Relaxed structures from a DFT study of CF2 adsorbed on hydroxylated α-Al2O3(0001), with 15.3 bridging OH per nm²

They can include metastable forms and reference structures, such as a clean host or a free molecule. Learned potentials proposed many of the starting structures, and made any amorphous part.

A slab (Al49CF2H21O84), relaxed in r2SCAN+rVV10 with the first 35 atoms held:
157
Lattice="12.5758 0 0 -6.2879 10.891 0 0 0 24" pbc="T T F"
Al 0.001 0 5
Al 8.085 1.556 5
Al 3.594 3.112 5
Al -0.897 4.668 5
Al 7.187 6.224 5
Al 2.696 7.78 5
Al -1.796 9.335 5
O 11.002 0.59 5.137
O 1.299 1.069 5.137
O 3.871 1.453 5.137
O 6.511 2.146 5.137
O 9.383 2.625 5.137
O -0.621 3.009 5.137
O 2.019 3.702 5.137
O 4.892 4.181 5.137
O 7.464 4.565 5.137
O -2.472 5.258 5.137
O 0.401 5.737 5.137
O 2.972 6.121 5.137
O 5.612 6.814 5.137
O -4.091 7.293 5.137
O -1.519 7.677 5.137
O 1.121 8.369 5.137
O 3.994 8.848 5.137
O 6.565 9.233 5.137
O -3.37 9.925 5.137
O -0.498 10.404 5.137
O 2.074 10.789 5.137
Al 5.391 1.038 6.002
Al 0.899 2.594 6.002
Al 8.984 4.149 6.002
Al 4.492 5.705 6.002
Al 0.001 7.261 6.002
Al -4.49 8.817 6.002
Al 3.594 10.373 6.002
Al 2.696 0.52 6.282
Al 10.781 2.075 6.28
Al 6.288 3.629 6.281
Al 1.798 5.186 6.283
Al -2.691 6.742 6.28
Al 5.389 8.299 6.279
Al 0.898 9.854 6.28
O 4.275 0.064 7.28
O 6.788 0.559 7.277
O 9.596 0.934 7.277
O -0.215 1.622 7.278
O 2.298 2.114 7.279
O 5.107 2.49 7.278
O 7.87 3.178 7.279
O 10.383 3.671 7.278
O 0.617 4.044 7.278
O 3.38 4.733 7.281
O 5.891 5.23 7.28
O 8.703 5.603 7.28
O -1.114 6.288 7.281
O 1.398 6.781 7.277
O 4.211 7.156 7.284
O 6.973 7.844 7.28
O -3.094 8.335 7.283
O -0.285 8.71 7.28
O 2.475 9.401 7.274
O 4.994 9.894 7.276
O -4.776 10.265 7.282
Al 7.191 6.223 8.134
Al -0.001 0.003 8.152
Al 8.082 1.555 8.152
Al 3.596 3.11 8.155
Al -0.892 4.665 8.153
Al 2.687 7.778 8.155
Al -1.794 9.334 8.154
Al 5.387 1.035 8.613
Al 0.9 2.591 8.615
Al 8.99 4.142 8.61
Al 4.489 5.706 8.616
Al -0.002 7.259 8.617
Al -4.488 8.819 8.611
Al 3.583 10.385 8.602
O 7.459 4.778 9.449
O 3.785 8.749 9.437
O 8.357 0.121 9.46
O 11.191 0.474 9.459
O 1.114 0.954 9.464
O 3.872 1.678 9.465
O 6.694 2.031 9.466
O 9.2 2.515 9.464
O -0.619 3.229 9.463
O 2.206 3.589 9.468
O 4.711 4.078 9.468
O -2.285 5.143 9.465
O 0.217 5.63 9.468
O 2.972 6.344 9.462
O 5.822 6.718 9.478
O 8.291 7.193 9.493
O -1.525 7.897 9.469
O 1.304 8.249 9.473
O 6.562 9.432 9.468
O -3.183 9.812 9.466
O -0.683 10.294 9.465
Al 5.332 8.319 10.32
Al 2.702 0.519 10.397
Al 10.787 2.067 10.39
Al 6.286 3.614 10.397
Al 1.803 5.186 10.394
Al -2.678 6.733 10.399
Al 0.901 9.844 10.389
Al 12.566 0.014 10.732
Al 8.066 1.569 10.722
Al 3.572 3.132 10.729
Al -0.914 4.683 10.727
Al 7.192 6.183 10.683
Al 2.69 7.792 10.747
Al -1.817 9.355 10.726
O 8.722 5.749 11.546
O 4.265 7.345 11.527
O -4.752 10.429 11.543
O 6.934 0.44 11.603
O 9.607 1.093 11.567
O -0.423 1.532 11.627
O 2.441 2.002 11.602
O 5.114 2.66 11.573
O 7.661 3.091 11.621
O -2.041 3.55 11.606
O 0.627 4.212 11.57
O 3.177 4.657 11.624
O 6.045 5.125 11.594
H 3.925 5.277 11.643
O -1.315 6.209 11.626
O 1.565 6.665 11.623
O -2.966 8.226 11.611
O -0.281 8.871 11.569
O 2.272 9.323 11.618
O 5.145 9.76 11.552
H 3.018 9.946 11.639
O -2.215 10.875 11.627
H 4.83 0.594 11.657
H 0.334 2.142 11.661
H 8.414 3.706 11.653
H -0.564 6.825 11.657
O 6.895 7.761 11.744
H 7.71 8.334 11.711
H 7.307 0.165 12.444
H -1.665 3.276 12.446
H 4.657 7.442 12.432
H 9.769 1.35 12.475
H 2.784 1.717 12.452
H 5.285 2.9 12.483
H 0.794 4.461 12.479
H 6.372 4.907 12.47
H 8.827 5.947 12.477
H 1.954 6.389 12.457
H -2.624 7.96 12.468
H -0.109 9.109 12.48
H 5.279 9.535 12.476
H -4.602 10.534 12.482
C 6.371 7.684 13.229
F 7.184 6.677 13.749
F 6.979 8.821 13.752

A slab (Al49CF2H21O84), relaxed in r2SCAN+rVV10 with the first 35 atoms held:
157
Lattice="12.5758 0 0 -6.2879 10.891 0 0 0 24" pbc="T T F"
Al 0.001 0 5
Al 8.085 1.556 5
Al 3.594 3.112 5
Al -0.897 4.668 5
Al 7.187 6.224 5
Al 2.696 7.78 5
Al -1.796 9.335 5
O 11.002 0.59 5.137
O 1.299 1.069 5.137
O 3.871 1.453 5.137
O 6.511 2.146 5.137
O 9.383 2.625 5.137
O -0.621 3.009 5.137
O 2.019 3.702 5.137
O 4.892 4.181 5.137
O 7.464 4.565 5.137
O -2.472 5.258 5.137
O 0.401 5.737 5.137
O 2.972 6.121 5.137
O 5.612 6.814 5.137
O -4.091 7.293 5.137
O -1.519 7.677 5.137
O 1.121 8.369 5.137
O 3.994 8.848 5.137
O 6.565 9.233 5.137
O -3.37 9.925 5.137
O -0.498 10.404 5.137
O 2.074 10.789 5.137
Al 5.391 1.038 6.002
Al 0.899 2.594 6.002
Al 8.984 4.149 6.002
Al 4.492 5.705 6.002
Al 0.001 7.261 6.002
Al -4.49 8.817 6.002
Al 3.594 10.373 6.002
Al 2.694 0.52 6.279
Al 10.78 2.075 6.28
Al 6.289 3.632 6.282
Al 1.798 5.187 6.28
Al -2.695 6.741 6.281
Al 5.391 8.298 6.283
Al 0.902 9.854 6.28
O 4.278 0.065 7.28
O 6.787 0.556 7.283
O 9.596 0.931 7.28
O -0.22 1.622 7.275
O 2.299 2.115 7.276
O 5.105 2.486 7.281
O 7.868 3.176 7.28
O 10.381 3.671 7.277
O 0.613 4.046 7.277
O 3.378 4.733 7.278
O 5.892 5.226 7.279
O 8.7 5.601 7.278
O -1.113 6.29 7.279
O 1.4 6.783 7.278
O 4.21 7.156 7.279
O 6.973 7.845 7.281
O -3.092 8.342 7.28
O -0.28 8.715 7.281
O 2.479 9.4 7.281
O 4.991 9.893 7.277
O -4.771 10.268 7.284
Al -1.792 9.335 8.134
Al 12.568 -0.001 8.155
Al 8.088 1.554 8.154
Al 3.592 3.114 8.152
Al -0.901 4.667 8.152
Al 7.189 6.222 8.155
Al 2.701 7.777 8.153
Al 5.393 1.04 8.611
Al 0.889 2.606 8.602
Al 8.98 4.147 8.613
Al 4.493 5.703 8.615
Al 0.007 7.254 8.61
Al -4.493 8.818 8.616
Al 3.591 10.371 8.617
O 1.091 0.97 9.438
O -1.523 7.89 9.448
O 8.357 0.118 9.469
O 11.185 0.47 9.472
O 3.867 1.654 9.469
O 6.698 2.033 9.466
O 9.198 2.515 9.465
O -0.625 3.233 9.46
O 2.208 3.587 9.459
O 4.707 4.066 9.464
O 7.465 4.79 9.465
O -2.289 5.143 9.466
O 0.217 5.628 9.464
O 2.974 6.341 9.463
O 5.8 6.701 9.468
O 8.304 7.19 9.467
O 1.309 8.255 9.465
O 3.811 8.742 9.468
O 6.566 9.456 9.462
O -3.161 9.83 9.479
O -0.691 10.305 9.493
Al 2.637 0.54 10.322
Al 10.783 2.065 10.389
Al 6.295 3.632 10.397
Al 1.804 5.179 10.39
Al -2.696 6.726 10.396
Al 5.396 8.299 10.394
Al 0.915 9.845 10.399
Al -0.004 0.013 10.748
Al 8.064 1.576 10.726
Al 3.584 3.127 10.731
Al -0.917 4.681 10.722
Al 7.165 6.245 10.729
Al 2.68 7.795 10.726
Al -1.791 9.295 10.683
O 5.129 2.65 11.544
O -0.261 8.861 11.547
O -4.718 10.458 11.528
O 6.916 0.447 11.611
O 9.6 1.092 11.569
O -0.423 1.545 11.618
O 2.449 1.982 11.551
H 0.323 2.167 11.639
O 7.667 3.096 11.627
O -2.048 3.552 11.603
O 0.624 4.205 11.568
O 3.171 4.644 11.627
O 6.035 5.114 11.603
O 8.707 5.772 11.572
O -1.321 6.204 11.621
O 1.552 6.662 11.606
O 4.22 7.324 11.57
O 6.77 7.769 11.624
O -2.937 8.237 11.594
H 7.518 8.39 11.644
O 2.278 9.321 11.627
O 5.159 9.777 11.623
H 5.014 0.555 11.712
H 8.423 3.706 11.657
H 3.927 5.255 11.66
H -0.569 6.818 11.653
H 3.029 9.937 11.657
O -2.09 10.873 11.744
H -1.674 3.276 12.443
H 1.929 6.388 12.446
H -4.325 10.551 12.433
H 7.258 0.18 12.468
H 9.772 1.331 12.48
H 2.583 1.761 12.476
H 5.28 2.757 12.483
H 0.785 4.463 12.475
H 6.38 4.829 12.452
H 8.879 6.014 12.482
H 4.387 7.572 12.479
H -2.606 8.017 12.468
H -0.157 9.061 12.478
H 5.546 9.501 12.457
C -2.614 10.793 13.232
F 4.276 1.041 13.756
F -1.796 9.79 13.751

A slab (Al49CF2H21O84), relaxed in r2SCAN+rVV10 with the first 35 atoms held:
157
Lattice="12.5758 0 0 -6.2879 10.891 0 0 0 24" pbc="T T F"
Al 0.001 0 5
Al 8.085 1.556 5
Al 3.594 3.112 5
Al -0.897 4.668 5
Al 7.187 6.224 5
Al 2.696 7.78 5
Al -1.796 9.335 5
O 11.002 0.59 5.137
O 1.299 1.069 5.137
O 3.871 1.453 5.137
O 6.511 2.146 5.137
O 9.383 2.625 5.137
O -0.621 3.009 5.137
O 2.019 3.702 5.137
O 4.892 4.181 5.137
O 7.464 4.565 5.137
O -2.472 5.258 5.137
O 0.401 5.737 5.137
O 2.972 6.121 5.137
O 5.612 6.814 5.137
O -4.091 7.293 5.137
O -1.519 7.677 5.137
O 1.121 8.369 5.137
O 3.994 8.848 5.137
O 6.565 9.233 5.137
O -3.37 9.925 5.137
O -0.498 10.404 5.137
O 2.074 10.789 5.137
Al 5.391 1.038 6.002
Al 0.899 2.594 6.002
Al 8.984 4.149 6.002
Al 4.492 5.705 6.002
Al 0.001 7.261 6.002
Al -4.49 8.817 6.002
Al 3.594 10.373 6.002
Al 2.694 0.52 6.279
Al 10.78 2.075 6.28
Al 6.289 3.632 6.282
Al 1.798 5.187 6.28
Al -2.695 6.741 6.281
Al 5.391 8.298 6.282
Al 0.902 9.854 6.28
O 4.278 0.065 7.28
O 6.787 0.556 7.283
O 9.596 0.931 7.28
O -0.22 1.622 7.275
O 2.299 2.115 7.276
O 5.105 2.486 7.281
O 7.868 3.176 7.28
O 10.381 3.671 7.277
O 0.613 4.046 7.277
O 3.378 4.734 7.278
O 5.892 5.226 7.279
O 8.7 5.601 7.278
O -1.113 6.29 7.279
O 1.4 6.783 7.278
O 4.21 7.156 7.279
O 6.973 7.845 7.281
O -3.092 8.342 7.28
O -0.28 8.715 7.281
O 2.479 9.4 7.281
O 4.991 9.893 7.277
O -4.771 10.268 7.284
Al -1.792 9.335 8.134
Al 12.568 -0.001 8.155
Al 8.088 1.554 8.154
Al 3.592 3.114 8.152
Al -0.901 4.667 8.151
Al 7.189 6.222 8.154
Al 2.701 7.777 8.153
Al 5.393 1.04 8.61
Al 0.889 2.606 8.602
Al 8.98 4.147 8.613
Al 4.493 5.703 8.615
Al 0.007 7.254 8.61
Al -4.493 8.818 8.616
Al 3.591 10.371 8.616
O 1.091 0.97 9.437
O -1.523 7.89 9.449
O 8.357 0.118 9.469
O 11.185 0.47 9.472
O 3.867 1.654 9.469
O 6.698 2.033 9.466
O 9.198 2.515 9.465
O -0.625 3.233 9.46
O 2.208 3.587 9.459
O 4.707 4.066 9.464
O 7.465 4.79 9.465
O -2.289 5.143 9.466
O 0.217 5.628 9.464
O 2.974 6.341 9.463
O 5.8 6.701 9.468
O 8.305 7.19 9.468
O 1.309 8.255 9.465
O 3.811 8.742 9.468
O 6.566 9.456 9.461
O -3.161 9.83 9.479
O -0.691 10.305 9.493
Al 2.637 0.54 10.322
Al 10.783 2.065 10.389
Al 6.295 3.631 10.397
Al 1.804 5.179 10.389
Al -2.696 6.726 10.396
Al 5.396 8.298 10.394
Al 0.915 9.845 10.399
Al -0.004 0.013 10.747
Al 8.064 1.576 10.726
Al 3.584 3.127 10.731
Al -0.917 4.681 10.722
Al 7.165 6.244 10.729
Al 2.68 7.795 10.726
Al -1.791 9.295 10.684
O 5.129 2.65 11.544
O -0.261 8.861 11.546
O -4.718 10.458 11.528
O 6.917 0.447 11.611
O 9.601 1.092 11.569
O -0.422 1.545 11.618
O 2.45 1.983 11.551
H 0.323 2.168 11.638
O 7.667 3.096 11.627
O -2.048 3.552 11.603
O 0.624 4.205 11.567
O 3.171 4.645 11.627
O 6.035 5.114 11.602
O 8.707 5.772 11.573
O -1.321 6.203 11.621
O 1.552 6.662 11.607
O 4.22 7.324 11.57
O 6.77 7.769 11.624
O -2.937 8.237 11.595
H 7.519 8.389 11.643
O 2.278 9.321 11.627
O 5.159 9.777 11.623
H 5.014 0.557 11.713
H 8.423 3.706 11.657
H 3.927 5.255 11.66
H -0.569 6.818 11.653
H 3.03 9.937 11.657
O -2.089 10.874 11.745
H -1.674 3.276 12.443
H 1.931 6.387 12.445
H -4.324 10.551 12.432
H 7.259 0.179 12.468
H 9.773 1.331 12.479
H 2.582 1.764 12.477
H 5.278 2.76 12.482
H 0.785 4.464 12.475
H 6.38 4.829 12.451
H 8.878 6.014 12.482
H 4.387 7.573 12.479
H -2.607 8.018 12.469
H -0.155 9.059 12.477
H 5.547 9.501 12.457
C -2.615 10.794 13.231
F 4.271 1.046 13.755
F -1.793 9.793 13.752
